Relaxed structures: Cs2CdGeTe4

Films of Cs2CdGeTe4 with (100) faces were cut to different thicknesses. Each has the bulk's composition, and bare surfaces. Indices refer to the conventional cell of the ordered crystal (I-42m). The in-plane lattice was held at the bulk's, and all atoms relaxed.

Cs2CdGeTe4 (I-42m), relaxed in r2SCAN+D3(BJ):
{"group": "I-42m", "cell": {"a": 9.083, "c": 7.394}, "sites": [["Cd", "2a", 0, 0, 0], ["Cs", "4c", 0, 0.5, 0], ["Ge", "2b", 0, 0, 0.5], ["Te", "8i", 0.1578, 0.1578, 0.7242]]}

The (100) surface of Cs2CdGeTe4 (I-42m), 4.5 Å film, relaxed in HSE06:
8
Lattice="9.2426 0 0 0 7.4703 0 0 0 15.8681" pbc="T T F"
Te 3.159 1.665 6.549
Te 6.084 5.805 6.549
Cs 0 0 7.934
Ge 4.621 0 7.934
Cs 0 3.735 7.934
Cd 4.621 3.735 7.934
Te 6.084 1.665 9.319
Te 3.159 5.805 9.319

The (100) surface of Cs2CdGeTe4 (I-42m), 4.5 Å film, relaxed in PBEsol:
8
Lattice="8.9757 0 0 0 7.3359 0 0 0 15.8681" pbc="T T F"
Te 3.047 1.656 6.517
Te 5.929 5.68 6.517
Cs 0 0 7.934
Ge 4.488 0 7.934
Cs 0 3.668 7.934
Cd 4.488 3.668 7.934
Te 5.929 1.656 9.351
Te 3.047 5.68 9.351

The (100) surface of Cs2CdGeTe4 (I-42m), 4.5 Å film, relaxed in r2SCAN:
8
Lattice="9.2052 0 0 0 7.4511 0 0 0 15.8681" pbc="T T F"
Te 3.145 1.666 6.53
Te 6.06 5.786 6.53
Cs 0 0 7.934
Ge 4.603 0 7.934
Cs 0 3.726 7.934
Cd 4.603 3.726 7.934
Te 6.06 1.666 9.338
Te 3.145 5.786 9.338

The (100) surface of Cs2CdGeTe4 (I-42m), 4.5 Å film, relaxed in r2SCAN+D3(BJ):
8
Lattice="9.0834 0 0 0 7.3939 0 0 0 15.8681" pbc="T T F"
Te 3.104 1.654 6.503
Te 5.979 5.74 6.503
Cs 0 0 7.934
Ge 4.542 0 7.934
Cs 0 3.697 7.934
Cd 4.542 3.697 7.934
Te 5.979 1.654 9.365
Te 3.104 5.74 9.365

The (100) surface of Cs2CdGeTe4 (I-42m), 9.0 Å film, relaxed in HSE06:
16
Lattice="9.2426 0 0 0 7.4703 0 0 0 20.3561" pbc="T T F"
Te 3.179 1.639 6.422
Te 6.063 5.832 6.422
Cd 4.621 3.735 7.731
Ge 4.621 0 7.827
Cs 0 3.735 7.911
Cs 0 0 8.122
Te 6.037 1.678 9.257
Te 3.205 5.793 9.257
Te 1.416 2.057 11.099
Te 7.826 5.413 11.099
Cs 4.621 3.735 12.234
Cs 4.621 0 12.445
Ge 0 3.735 12.529
Cd 0 0 12.625
Te 7.801 2.097 13.934
Te 1.442 5.374 13.934

The (100) surface of Cs2CdGeTe4 (I-42m), 9.0 Å film, relaxed in PBEsol:
16
Lattice="8.9757 0 0 0 7.3359 0 0 0 20.3561" pbc="T T F"
Te 3.104 1.643 6.541
Te 5.872 5.693 6.541
Cs 0 3.668 7.869
Ge 4.488 0 7.995
Cd 4.488 3.668 7.951
Cs 0 0 8.059
Te 5.943 1.66 9.43
Te 3.033 5.676 9.43
Te 1.455 2.008 10.926
Te 7.52 5.328 10.926
Cs 4.488 3.668 12.297
Cd 0 0 12.405
Ge 0 3.668 12.361
Cs 4.488 0 12.487
Te 7.592 2.025 13.815
Te 1.384 5.311 13.815

The (100) surface of Cs2CdGeTe4 (I-42m), 9.0 Å film, relaxed in r2SCAN:
16
Lattice="9.2052 0 0 0 7.4511 0 0 0 20.3561" pbc="T T F"
Te 3.182 1.645 6.449
Te 6.023 5.806 6.449
Cd 4.603 3.726 7.81
Ge 4.603 0 7.88
Cs 0 3.726 7.858
Cs 0 0 8.078
Te 6.039 1.674 9.317
Te 3.166 5.777 9.317
Te 1.436 2.052 11.039
Te 7.769 5.399 11.039
Cs 4.603 3.726 12.278
Cd 0 0 12.547
Cs 4.603 0 12.498
Ge 0 3.726 12.477
Te 7.785 2.081 13.907
Te 1.421 5.371 13.907

The (100) surface of Cs2CdGeTe4 (I-42m), 9.0 Å film, relaxed in r2SCAN+D3(BJ):
16
Lattice="9.0834 0 0 0 7.3939 0 0 0 20.3561" pbc="T T F"
Te 3.15 1.64 6.477
Te 5.933 5.753 6.477
Cs 0 3.697 7.816
Ge 4.542 0 7.933
Cd 4.542 3.697 7.888
Cs 0 0 8.038
Te 5.984 1.659 9.378
Te 3.099 5.735 9.378
Te 1.442 2.038 10.978
Te 7.641 5.356 10.978
Cs 4.542 3.697 12.318
Ge 0 3.697 12.423
Cd 0 0 12.468
Cs 4.542 0 12.54
Te 7.692 2.057 13.879
Te 1.392 5.337 13.879

The (100) surface of Cs2CdGeTe4 (I-42m), 13.5 Å film, relaxed in HSE06:
24
Lattice="9.2426 0 0 0 7.4703 0 0 0 24.8441" pbc="T T F"
Te 3.192 1.641 6.401
Te 6.051 5.829 6.401
Cd 4.621 3.735 7.732
Ge 4.621 0 7.818
Cs 0 3.735 7.778
Cs 0 0 8.019
Te 6.052 1.682 9.234
Te 3.19 5.788 9.234
Te 1.419 2.08 10.994
Te 7.823 5.391 10.994
Cd 0 0 12.422
Cs 4.621 0 12.422
Ge 0 3.735 12.422
Cs 4.621 3.735 12.422
Te 7.823 2.08 13.85
Te 1.419 5.391 13.85
Te 3.19 1.682 15.61
Te 6.052 5.788 15.61
Cs 0 0 16.825
Ge 4.621 0 17.026
Cs 0 3.735 17.066
Cd 4.621 3.735 17.112
Te 6.051 1.641 18.443
Te 3.192 5.829 18.443

The (100) surface of Cs2CdGeTe4 (I-42m), 13.5 Å film, relaxed in PBEsol:
24
Lattice="8.9757 0 0 0 7.3359 0 0 0 24.8441" pbc="T T F"
Te 3.093 1.637 6.548
Te 5.882 5.699 6.548
Cs 0 3.668 7.862
Cd 4.488 3.668 7.937
Ge 4.488 0 8.002
Cs 0 0 8.078
Te 5.95 1.676 9.414
Te 3.026 5.66 9.414
Te 1.423 2.019 10.971
Te 7.553 5.317 10.971
Cd 0 0 12.422
Cs 4.488 0 12.422
Ge 0 3.668 12.422
Cs 4.488 3.668 12.422
Te 7.553 2.019 13.873
Te 1.423 5.317 13.873
Te 3.026 1.676 15.43
Te 5.95 5.66 15.43
Cs 0 0 16.766
Ge 4.488 0 16.842
Cd 4.488 3.668 16.907
Cs 0 3.668 16.982
Te 5.882 1.637 18.296
Te 3.093 5.699 18.296

The (100) surface of Cs2CdGeTe4 (I-42m), 13.5 Å film, relaxed in r2SCAN:
24
Lattice="9.2052 0 0 0 7.4511 0 0 0 24.8441" pbc="T T F"
Te 3.184 1.643 6.419
Te 6.021 5.808 6.419
Cs 0 3.726 7.762
Cd 4.603 3.726 7.782
Ge 4.603 0 7.856
Cs 0 0 8.01
Te 6.05 1.684 9.276
Te 3.155 5.767 9.276
Te 1.425 2.069 10.98
Te 7.78 5.382 10.98
Cd 0 0 12.422
Cs 4.603 0 12.422
Ge 0 3.726 12.422
Cs 4.603 3.726 12.422
Te 7.78 2.069 13.864
Te 1.425 5.382 13.864
Te 3.155 1.684 15.568
Te 6.05 5.767 15.568
Cs 0 0 16.834
Ge 4.603 0 16.988
Cs 0 3.726 17.082
Cd 4.603 3.726 17.062
Te 6.021 1.643 18.425
Te 3.184 5.808 18.425

The (100) surface of Cs2CdGeTe4 (I-42m), 13.5 Å film, relaxed in r2SCAN+D3(BJ):
24
Lattice="9.0834 0 0 0 7.3939 0 0 0 24.8441" pbc="T T F"
Te 3.144 1.635 6.458
Te 5.94 5.758 6.458
Cs 0 3.697 7.77
Ge 4.542 0 7.916
Cd 4.542 3.697 7.855
Cs 0 0 8.017
Te 5.994 1.674 9.339
Te 3.09 5.72 9.339
Te 1.42 2.05 10.971
Te 7.664 5.344 10.971
Cd 0 0 12.422
Cs 4.542 0 12.422
Ge 0 3.697 12.422
Cs 4.542 3.697 12.422
Te 7.664 2.05 13.873
Te 1.42 5.344 13.873
Te 3.09 1.674 15.505
Te 5.994 5.72 15.505
Cs 0 0 16.828
Ge 4.542 0 16.928
Cd 4.542 3.697 16.989
Cs 0 3.697 17.074
Te 5.94 1.635 18.386
Te 3.144 5.758 18.386

The (100) surface of Cs2CdGeTe4 (I-42m), 18.0 Å film, relaxed in HSE06:
32
Lattice="9.2426 0 0 0 7.4703 0 0 0 29.332" pbc="T T F"
Te 3.185 1.639 6.327
Te 6.058 5.832 6.327
Cd 4.621 3.735 7.646
Ge 4.621 0 7.74
Cs 0 3.735 7.732
Cs 0 0 7.974
Te 6.05 1.685 9.153
Te 3.193 5.785 9.153
Te 1.41 2.079 10.956
Te 7.833 5.391 10.956
Cs 4.621 0 12.318
Cs 4.621 3.735 12.32
Cd 0 0 12.4
Ge 0 3.735 12.394
Te 7.813 2.074 13.809
Te 1.43 5.396 13.809
Te 3.191 1.661 15.523
Te 6.051 5.809 15.523
Ge 4.621 0 16.938
Cd 4.621 3.735 16.932
Cs 0 0 17.012
Cs 0 3.735 17.014
Te 6.031 1.656 18.376
Te 3.211 5.814 18.376
Te 1.429 2.05 20.179
Te 7.814 5.42 20.179
Cs 4.621 3.735 21.358
Cs 4.621 0 21.6
Ge 0 3.735 21.592
Cd 0 0 21.686
Te 7.806 2.096 23.005
Te 1.437 5.374 23.005

The (100) surface of Cs2CdGeTe4 (I-42m), 18.0 Å film, relaxed in PBEsol:
32
Lattice="8.9757 0 0 0 7.3359 0 0 0 29.332" pbc="T T F"
Te 3.093 1.637 6.547
Te 5.882 5.699 6.547
Cs 0 3.668 7.858
Cd 4.488 3.668 7.936
Ge 4.488 0 8.001
Cs 0 0 8.078
Te 5.949 1.676 9.414
Te 3.027 5.66 9.414
Te 1.429 2.025 10.967
Te 7.547 5.311 10.967
Cd 0 0 12.401
Cs 4.488 0 12.423
Ge 0 3.668 12.421
Cs 4.488 3.668 12.428
Te 7.549 2.004 13.853
Te 1.426 5.332 13.853
Te 3.061 1.664 15.48
Te 5.914 5.672 15.48
Cs 0 0 16.904
Ge 4.488 0 16.911
Cs 0 3.668 16.91
Cd 4.488 3.668 16.931
Te 5.917 1.643 18.365
Te 3.059 5.693 18.365
Te 1.461 1.992 19.918
Te 7.515 5.344 19.918
Ge 0 3.668 21.331
Cs 4.488 3.668 21.254
Cd 0 0 21.396
Cs 4.488 0 21.474
Te 7.581 2.031 22.785
Te 1.394 5.305 22.785

The (100) surface of Cs2CdGeTe4 (I-42m), 18.0 Å film, relaxed in r2SCAN:
32
Lattice="9.2052 0 0 0 7.4511 0 0 0 29.332" pbc="T T F"
Te 3.18 1.642 6.356
Te 6.026 5.809 6.356
Cs 0 3.726 7.713
Cd 4.603 3.726 7.712
Ge 4.603 0 7.791
Cs 0 0 7.965
Te 6.048 1.686 9.209
Te 3.157 5.765 9.209
Te 1.422 2.071 10.937
Te 7.783 5.381 10.937
Cs 4.603 0 12.344
Cs 4.603 3.726 12.349
Cd 0 0 12.38
Ge 0 3.726 12.386
Te 7.773 2.058 13.812
Te 1.433 5.393 13.812
Te 3.17 1.667 15.52
Te 6.035 5.784 15.52
Ge 4.603 0 16.946
Cs 0 0 16.983
Cs 0 3.726 16.988
Cd 4.603 3.726 16.952
Te 6.025 1.655 18.396
Te 3.18 5.796 18.396
Te 1.446 2.039 20.123
Te 7.76 5.412 20.123
Cs 4.603 3.726 21.367
Ge 0 3.726 21.542
Cd 0 0 21.62
Cs 4.603 0 21.619
Te 7.782 2.084 22.976
Te 1.423 5.367 22.976

The (100) surface of Cs2CdGeTe4 (I-42m), 18.0 Å film, relaxed in r2SCAN+D3(BJ):
32
Lattice="9.0834 0 0 0 7.3939 0 0 0 29.332" pbc="T T F"
Te 3.142 1.635 6.426
Te 5.942 5.759 6.426
Cs 0 3.697 7.742
Cd 4.542 3.697 7.819
Ge 4.542 0 7.882
Cs 0 0 7.992
Te 5.992 1.675 9.305
Te 3.091 5.719 9.305
Te 1.423 2.054 10.945
Te 7.66 5.34 10.945
Cd 0 0 12.385
Cs 4.542 0 12.385
Ge 0 3.697 12.4
Cs 4.542 3.697 12.392
Te 7.656 2.035 13.831
Te 1.428 5.359 13.831
Te 3.114 1.662 15.501
Te 5.97 5.732 15.501
Cs 0 0 16.94
Ge 4.542 0 16.933
Cs 0 3.697 16.947
Cd 4.542 3.697 16.947
Te 5.965 1.643 18.387
Te 3.119 5.751 18.387
Te 1.451 2.022 20.027
Te 7.633 5.372 20.027
Cs 4.542 3.697 21.34
Ge 0 3.697 21.45
Cd 0 0 21.513
Cs 4.542 0 21.59
Te 7.683 2.062 22.906
Te 1.4 5.332 22.906
